Relaxed crystal structures

Ba5SrO6 (C2/m), relaxed in r2SCAN:
{"group": "C2/m", "cell": {"a": 6.717, "b": 11.636, "c": 6.706, "beta": 109.49}, "sites": [["Ba", "2a", 0, 0, 0], ["Ba", "4g", 0, 0.3355, 0], ["Ba", "4h", 0, 0.1672, 0.5], ["Sr", "2d", 0, 0.5, 0.5], ["O", "4i", 0.2611, 0, 0.7452], ["O", "8j", 0.2415, 0.3398, 0.7439]]}

Ba5SrO6 (C2/m), relaxed in PBEsol:
{"group": "C2/m", "cell": {"a": 6.654, "b": 11.527, "c": 6.643, "beta": 109.48}, "sites": [["Ba", "2a", 0, 0, 0], ["Ba", "4g", 0, 0.3354, 0], ["Ba", "4h", 0, 0.1672, 0.5], ["Sr", "2d", 0, 0.5, 0.5], ["O", "4i", 0.2609, 0, 0.7455], ["O", "8j", 0.2416, 0.3397, 0.744]]}

NaTlBaO3 (C2/c), relaxed in r2SCAN:
{"group": "C2/c", "cell": {"a": 5.832, "b": 11.753, "c": 5.885, "beta": 104.46}, "sites": [["Na", "4e", 0, 0.0616, 0.25], ["Tl", "4e", 0, 0.4391, 0.25], ["Ba", "4e", 0, 0.7536, 0.25], ["O", "4e", 0, 0.2566, 0.25], ["O", "8f", 0.2345, 0.4373, 0.99]]}

NaTlBaO3 (Cc), relaxed in r2SCAN:
{"group": "Cc", "cell": {"a": 5.845, "b": 11.714, "c": 5.9, "beta": 104.45}, "sites": [["Na", "4a", 0, 0.0622, 0.25], ["Tl", "4a", 0.0007, 0.4391, 0.2505], ["Ba", "4a", 0.0022, 0.754, 0.2504], ["O", "4a", 0.0318, 0.257, 0.2837], ["O", "4a", 0.2329, 0.436, 0.9893], ["O", "4a", 0.7644, 0.4387, 0.5088]]}

Ba3ZnO4 (R-3c), relaxed in r2SCAN:
{"group": "R-3c", "cell": {"a": 7.904, "c": 16.534}, "sites": [["Ba", "18e", 0.4118, 0, 0.25], ["Zn", "6a", 0, 0, 0.25], ["O", "6b", 0, 0, 0], ["O", "18e", 0.7624, 0, 0.25]]}

Ba3ZnO4 (Pnma), relaxed in r2SCAN:
{"group": "Pnma", "cell": {"a": 7.804, "b": 9.269, "c": 7.873}, "sites": [["Ba", "8d", 0.9762, 0.0433, 0.2267], ["Ba", "4c", 0.1892, 0.25, 0.5734], ["Zn", "4c", 0.2295, 0.25, 1.0032], ["O", "4c", 0.9991, 0.25, 0.8923], ["O", "4c", 0.2087, 0.25, 0.2586], ["O", "8d", 0.306, 0.0491, 0.9718]]}

Ba3(BO3)As (P63/mmc), relaxed in r2SCAN:
{"group": "P6_3/mmc", "cell": {"a": 5.534, "c": 13.914}, "sites": [["Ba", "2b", 0, 0, 0.25], ["Ba", "4f", "1/3", "2/3", 0.6021], ["B", "2c", "1/3", "2/3", 0.25], ["As", "2a", 0, 0, 0], ["O", "6h", 0.4782, 0.9564, 0.25]]}
